Relaxed structures from a DFT study of the etch step (*O)(*Si)(*SiH)SiF + HF(g) → (*O)(*Si)SiF2 + *SiH2 (HF breaking the Si-Si dimer bond; O inserted in one of its back bonds) on Si(100)-(2×1), with one H on each dimer atom

They can include metastable forms and reference structures, such as a clean host or a free molecule. Learned potentials proposed many of the starting structures, and made any amorphous part.

A slab (FH23OSi56), relaxed in r2SCAN+rVV10 with the first 32 atoms held:
81
Lattice="10.8715 0 0 0 10.8715 0 0 0 22.5" pbc="T T F"
H 0.806 0.806 6.005
H 6.239 0.804 6
H 1.912 1.912 6.005
H 7.35 1.914 6
H 3.524 3.524 6.005
H 8.957 3.522 6
H 4.63 4.63 6.005
H 10.068 4.632 6
H 0.804 6.239 6
H 6.242 6.242 6.005
H 7.348 7.348 6.005
H 1.914 7.35 6
H 3.522 8.957 6
H 8.959 8.959 6.005
H 4.632 10.068 6
H 10.066 10.066 6.005
Si 0 0 6.928
Si 5.436 0 6.928
Si 2.718 2.718 6.928
Si 8.154 2.718 6.928
Si 0 5.436 6.928
Si 5.436 5.436 6.928
Si 2.718 8.154 6.928
Si 8.154 8.154 6.928
Si 4.077 1.359 8.287
Si 9.513 1.359 8.287
Si 1.359 4.077 8.287
Si 6.795 4.077 8.287
Si 4.077 6.795 8.287
Si 9.513 6.795 8.287
Si 1.359 9.513 8.287
Si 6.795 9.513 8.287
Si 8.128 0.024 9.642
Si 5.451 2.698 9.646
Si 10.856 2.737 9.641
Si 8.171 5.415 9.631
Si 2.698 5.457 9.645
Si 0.032 8.12 9.641
Si 5.409 8.18 9.646
Si 2.737 10.859 9.655
Si 1.37 1.383 10.947
Si 4.079 4.086 10.932
Si 6.8 6.796 10.91
Si 9.521 9.508 10.898
Si 6.78 1.354 11.08
Si 9.499 4.066 11.053
Si 1.361 6.779 11.091
Si 4.07 9.513 11.092
Si 5.465 5.427 12.236
Si 8.157 8.163 12.218
Si 0.012 10.852 12.218
Si 2.716 2.768 12.29
Si 5.418 0.012 12.499
Si 8.16 2.703 12.459
Si 10.831 5.425 12.458
Si 2.722 8.14 12.496
Si 9.546 1.217 13.684
Si 6.766 4.146 13.718
Si 4.236 6.759 13.717
Si 9.438 6.88 13.705
Si 6.879 9.446 13.709
Si 1.29 9.582 13.726
Si 3.995 1.462 13.763
Si 1.256 3.929 13.753
Si 0.405 2.111 14.941
Si 7.677 5.946 14.941
Si 6.003 7.672 14.939
Si 10.371 8.652 14.94
Si 8.651 10.336 14.937
Si 2.193 0.503 14.958
Si 5.049 3.183 14.994
O 2.022 4.748 14.978
Si 3.598 5.085 15.221
H 0.022 2.535 16.319
H 5.522 2.733 16.337
H 8.066 5.566 16.331
H 5.599 8.046 16.325
H 10.744 8.263 16.331
H 8.277 10.746 16.322
H 2.557 0.119 16.353
F 3.712 5.601 16.73

A slab (FH23OSi56), relaxed in r2SCAN+rVV10 with the first 32 atoms held:
81
Lattice="10.8715 0 0 0 10.8715 0 0 0 25" pbc="T T F"
H 0.806 0.806 6.005
H 6.239 0.804 6
H 1.912 1.912 6.005
H 7.35 1.914 6
H 3.524 3.524 6.005
H 8.957 3.522 6
H 4.63 4.63 6.005
H 10.068 4.632 6
H 0.804 6.239 6
H 6.242 6.242 6.005
H 7.348 7.348 6.005
H 1.914 7.35 6
H 3.522 8.957 6
H 8.959 8.959 6.005
H 4.632 10.068 6
H 10.066 10.066 6.005
Si 0 0 6.928
Si 5.436 0 6.928
Si 2.718 2.718 6.928
Si 8.154 2.718 6.928
Si 0 5.436 6.928
Si 5.436 5.436 6.928
Si 2.718 8.154 6.928
Si 8.154 8.154 6.928
Si 4.077 1.359 8.287
Si 9.513 1.359 8.287
Si 1.359 4.077 8.287
Si 6.795 4.077 8.287
Si 4.077 6.795 8.287
Si 9.513 6.795 8.287
Si 1.359 9.513 8.287
Si 6.795 9.513 8.287
Si 8.128 0.024 9.642
Si 5.451 2.699 9.646
Si 10.856 2.736 9.641
Si 8.171 5.414 9.631
Si 2.698 5.457 9.645
Si 0.032 8.12 9.641
Si 5.409 8.18 9.646
Si 2.737 10.859 9.655
Si 1.37 1.383 10.947
Si 4.079 4.086 10.932
Si 6.8 6.796 10.91
Si 9.521 9.508 10.898
Si 6.78 1.354 11.079
Si 9.499 4.066 11.053
Si 1.361 6.779 11.091
Si 4.07 9.513 11.092
Si 5.465 5.427 12.236
Si 8.157 8.163 12.218
Si 0.012 10.852 12.218
Si 2.716 2.768 12.29
Si 5.418 0.011 12.499
Si 8.16 2.703 12.459
Si 10.831 5.424 12.458
Si 2.722 8.14 12.496
Si 9.545 1.217 13.684
Si 6.766 4.146 13.718
Si 4.236 6.76 13.717
Si 9.438 6.881 13.705
Si 6.879 9.446 13.708
Si 1.29 9.582 13.726
Si 3.995 1.462 13.762
Si 1.257 3.93 13.754
Si 0.405 2.111 14.941
Si 7.677 5.946 14.941
Si 6.003 7.672 14.94
Si 10.37 8.653 14.94
Si 8.651 10.336 14.938
Si 2.192 0.503 14.957
Si 5.049 3.183 14.994
O 2.023 4.749 14.979
Si 3.599 5.085 15.222
H 0.022 2.535 16.319
H 5.522 2.732 16.337
H 8.066 5.567 16.331
H 5.598 8.046 16.325
H 10.743 8.263 16.331
H 8.277 10.747 16.323
H 2.558 0.119 16.352
F 3.711 5.602 16.731

A slab (F2H24OSi56), relaxed in r2SCAN+rVV10 with the first 32 atoms held:
83
Lattice="10.8715 0 0 0 10.8715 0 0 0 25" pbc="T T F"
H 0.806 0.806 6.005
H 6.239 0.804 6
H 1.912 1.912 6.005
H 7.35 1.914 6
H 3.524 3.524 6.005
H 8.957 3.522 6
H 4.63 4.63 6.005
H 10.068 4.632 6
H 0.804 6.239 6
H 6.242 6.242 6.005
H 7.348 7.348 6.005
H 1.914 7.35 6
H 3.522 8.957 6
H 8.959 8.959 6.005
H 4.632 10.068 6
H 10.066 10.066 6.005
Si 0 0 6.928
Si 5.436 0 6.928
Si 2.718 2.718 6.928
Si 8.154 2.718 6.928
Si 0 5.436 6.928
Si 5.436 5.436 6.928
Si 2.718 8.154 6.928
Si 8.154 8.154 6.928
Si 4.077 1.359 8.287
Si 9.513 1.359 8.287
Si 1.359 4.077 8.287
Si 6.795 4.077 8.287
Si 4.077 6.795 8.287
Si 9.513 6.795 8.287
Si 1.359 9.513 8.287
Si 6.795 9.513 8.287
Si 8.129 0.023 9.642
Si 5.451 2.698 9.645
Si 10.857 2.735 9.642
Si 8.172 5.414 9.629
Si 2.697 5.458 9.645
Si 0.032 8.121 9.641
Si 5.408 8.181 9.647
Si 2.736 10.859 9.654
Si 1.368 1.38 10.949
Si 4.079 4.086 10.93
Si 6.802 6.797 10.907
Si 9.524 9.51 10.9
Si 6.778 1.353 11.079
Si 9.499 4.066 11.052
Si 1.363 6.782 11.091
Si 4.067 9.514 11.094
Si 5.468 5.426 12.23
Si 8.157 8.164 12.217
Si 0.018 10.845 12.227
Si 2.715 2.767 12.287
Si 5.414 0.013 12.501
Si 8.161 2.7 12.457
Si 10.829 5.428 12.454
Si 2.717 8.146 12.501
Si 9.543 1.214 13.683
Si 1.25 3.926 13.745
Si 6.771 4.146 13.713
Si 4.242 6.767 13.702
Si 9.442 6.886 13.704
Si 6.877 9.447 13.707
Si 1.292 9.58 13.748
Si 3.988 1.463 13.767
Si 0.402 2.112 14.939
Si 7.684 5.944 14.935
Si 6.009 7.667 14.936
Si 8.647 10.335 14.937
Si 2.19 0.505 14.973
Si 5.056 3.182 14.993
O 2.025 4.744 14.969
Si 10.366 8.653 14.953
Si 3.602 5.08 15.18
H 0.016 2.55 16.312
H 5.515 2.748 16.346
H 8.069 5.563 16.326
H 5.611 8.032 16.325
H 10.71 8.261 16.347
H 8.267 10.75 16.32
H 2.557 0.143 16.37
F 2.705 8.108 16.446
F 3.675 5.65 16.704
H 3.045 7.292 16.749

A slab (F2H24OSi56), relaxed in r2SCAN+rVV10 with the first 32 atoms held:
83
Lattice="10.8715 0 0 0 10.8715 0 0 0 25" pbc="T T F"
H 0.806 0.806 6.005
H 6.239 0.804 6
H 1.912 1.912 6.005
H 7.35 1.914 6
H 3.524 3.524 6.005
H 8.957 3.522 6
H 4.63 4.63 6.005
H 10.068 4.632 6
H 0.804 6.239 6
H 6.242 6.242 6.005
H 7.348 7.348 6.005
H 1.914 7.35 6
H 3.522 8.957 6
H 8.959 8.959 6.005
H 4.632 10.068 6
H 10.066 10.066 6.005
Si 0 0 6.928
Si 5.436 0 6.928
Si 2.718 2.718 6.928
Si 8.154 2.718 6.928
Si 0 5.436 6.928
Si 5.436 5.436 6.928
Si 2.718 8.154 6.928
Si 8.154 8.154 6.928
Si 4.077 1.359 8.287
Si 9.513 1.359 8.287
Si 1.359 4.077 8.287
Si 6.795 4.077 8.287
Si 4.077 6.795 8.287
Si 9.513 6.795 8.287
Si 1.359 9.513 8.287
Si 6.795 9.513 8.287
Si 8.129 0.023 9.642
Si 5.451 2.699 9.648
Si 10.857 2.736 9.639
Si 8.169 5.415 9.629
Si 2.698 5.457 9.646
Si 0.033 8.121 9.642
Si 5.409 8.18 9.646
Si 2.738 10.857 9.654
Si 1.37 1.38 10.944
Si 4.078 4.087 10.936
Si 6.799 6.798 10.91
Si 9.523 9.509 10.9
Si 9.496 4.065 11.046
Si 6.78 1.354 11.081
Si 1.363 6.779 11.094
Si 4.07 9.512 11.093
Si 5.466 5.43 12.239
Si 8.157 8.164 12.218
Si 0.014 10.853 12.22
Si 2.714 2.762 12.287
Si 10.825 5.422 12.449
Si 5.417 0.011 12.501
Si 8.164 2.701 12.457
Si 2.721 8.143 12.501
Si 9.555 1.224 13.687
Si 1.248 3.925 13.74
Si 6.771 4.145 13.713
Si 4.25 6.777 13.723
Si 9.442 6.881 13.703
Si 6.885 9.451 13.71
Si 1.295 9.591 13.733
Si 3.99 1.458 13.767
O 2.025 4.78 14.932
Si 7.686 5.942 14.94
Si 6.02 7.676 14.947
Si 10.373 8.655 14.938
Si 8.657 10.343 14.937
Si 2.192 0.509 14.977
Si 0.409 2.119 14.957
Si 5.055 3.179 14.985
Si 3.604 5.076 15.184
H 0.005 2.548 16.325
H 5.522 2.754 16.336
H 8.076 5.562 16.329
H 5.611 8.044 16.333
H 10.741 8.264 16.33
H 8.282 10.748 16.323
H 2.562 0.115 16.366
F 3.662 5.524 16.744
F 2.751 3.115 17.557
H 2.995 4.012 17.607

A slab (F2H24OSi56), relaxed in r2SCAN+rVV10 with the first 32 atoms held:
83
Lattice="10.8715 0 0 0 10.8715 0 0 0 25" pbc="T T F"
H 0.806 0.806 6.005
H 6.239 0.804 6
H 1.912 1.912 6.005
H 7.35 1.914 6
H 3.524 3.524 6.005
H 8.957 3.522 6
H 4.63 4.63 6.005
H 10.068 4.632 6
H 0.804 6.239 6
H 6.242 6.242 6.005
H 7.348 7.348 6.005
H 1.914 7.35 6
H 3.522 8.957 6
H 8.959 8.959 6.005
H 4.632 10.068 6
H 10.066 10.066 6.005
Si 0 0 6.928
Si 5.436 0 6.928
Si 2.718 2.718 6.928
Si 8.154 2.718 6.928
Si 0 5.436 6.928
Si 5.436 5.436 6.928
Si 2.718 8.154 6.928
Si 8.154 8.154 6.928
Si 4.077 1.359 8.287
Si 9.513 1.359 8.287
Si 1.359 4.077 8.287
Si 6.795 4.077 8.287
Si 4.077 6.795 8.287
Si 9.513 6.795 8.287
Si 1.359 9.513 8.287
Si 6.795 9.513 8.287
Si 8.129 0.023 9.642
Si 5.452 2.699 9.647
Si 10.856 2.736 9.64
Si 8.17 5.415 9.63
Si 2.698 5.457 9.645
Si 0.032 8.121 9.641
Si 5.41 8.18 9.647
Si 2.738 10.857 9.654
Si 1.369 1.38 10.944
Si 4.079 4.087 10.933
Si 6.801 6.797 10.911
Si 9.522 9.508 10.899
Si 9.496 4.065 11.05
Si 6.78 1.354 11.081
Si 1.362 6.78 11.092
Si 4.071 9.514 11.093
Si 5.468 5.427 12.237
Si 8.158 8.163 12.22
Si 0.012 10.852 12.22
Si 2.715 2.764 12.284
Si 5.418 0.013 12.501
Si 8.163 2.701 12.46
Si 10.826 5.425 12.453
Si 2.721 8.143 12.497
Si 9.549 1.218 13.689
Si 1.248 3.922 13.74
Si 6.773 4.149 13.718
Si 4.247 6.773 13.714
Si 9.441 6.882 13.707
Si 6.884 9.449 13.71
Si 1.29 9.586 13.73
Si 3.992 1.463 13.763
O 2.029 4.758 14.944
Si 7.685 5.944 14.947
Si 6.014 7.674 14.944
Si 10.373 8.652 14.945
Si 8.655 10.337 14.942
Si 2.191 0.507 14.963
Si 0.405 2.117 14.952
Si 5.055 3.183 14.992
Si 3.602 5.083 15.189
H 0.026 2.552 16.326
H 5.511 2.747 16.344
H 8.073 5.564 16.335
H 5.602 8.046 16.328
H 10.747 8.259 16.334
H 8.278 10.747 16.325
H 2.562 0.12 16.355
F 3.64 5.587 16.729
H 2.132 5.238 17.685
F 1.342 4.949 18.078

A slab (F2H24OSi56), relaxed in r2SCAN+rVV10 with the first 32 atoms held:
83
Lattice="10.8715 0 0 0 10.8715 0 0 0 25" pbc="T T F"
H 0.806 0.806 6.006
H 6.239 0.804 6
H 1.912 1.912 6.006
H 7.35 1.914 6
H 3.524 3.524 6.006
H 8.957 3.522 6
H 4.63 4.63 6.006
H 10.068 4.632 6
H 0.804 6.239 6
H 6.242 6.242 6.006
H 7.348 7.348 6.006
H 1.914 7.35 6
H 3.522 8.957 6
H 8.959 8.959 6.006
H 4.632 10.068 6
H 10.066 10.066 6.006
Si 0 0 6.928
Si 5.436 0 6.928
Si 2.718 2.718 6.928
Si 8.154 2.718 6.928
Si 0 5.436 6.928
Si 5.436 5.436 6.928
Si 2.718 8.154 6.928
Si 8.154 8.154 6.928
Si 4.077 1.359 8.287
Si 9.513 1.359 8.287
Si 1.359 4.077 8.287
Si 6.795 4.077 8.287
Si 4.077 6.795 8.287
Si 9.513 6.795 8.287
Si 1.359 9.513 8.287
Si 6.795 9.513 8.287
Si 2.729 0.003 9.64
Si 8.129 0.024 9.641
Si 5.456 2.698 9.644
Si 10.864 2.736 9.647
Si 8.165 5.417 9.647
Si 2.694 5.459 9.646
Si 0.031 8.121 9.64
Si 5.419 8.157 9.644
Si 4.068 4.074 10.926
Si 9.516 9.503 10.897
Si 1.377 1.385 10.964
Si 6.77 6.764 10.96
Si 4.073 9.523 11.029
Si 6.791 1.365 11.077
Si 9.521 4.079 11.058
Si 1.361 6.786 11.092
Si 8.159 8.148 12.22
Si -0.001 10.859 12.218
Si 2.746 2.759 12.312
Si 5.405 5.38 12.302
Si 2.716 8.204 12.438
Si 5.418 10.854 12.442
Si 8.169 2.733 12.454
Si 10.855 5.425 12.488
Si 9.555 1.251 13.683
Si 4.015 1.386 13.736
Si 4.216 6.863 13.675
Si 9.431 6.874 13.724
Si 6.891 9.467 13.683
Si 1.268 9.581 13.72
Si 1.316 3.93 13.779
Si 6.749 4.119 13.759
Si 0.436 2.112 14.945
Si 6.008 7.713 14.923
Si 10.345 8.668 14.943
Si 8.65 10.365 14.917
Si 2.201 0.474 14.951
O 2.115 4.695 15.015
Si 7.652 5.951 14.954
Si 5.481 2.637 15.074
Si 3.01 5.966 15.414
H 6.443 1.684 15.702
F 2.054 7.099 15.994
H 4.753 3.329 16.166
H 2.571 0.085 16.343
H 0.053 2.522 16.327
H 5.578 8.09 16.3
H 8.269 10.751 16.306
H 8.029 5.605 16.355
H 10.67 8.33 16.354
F 3.921 5.563 16.648
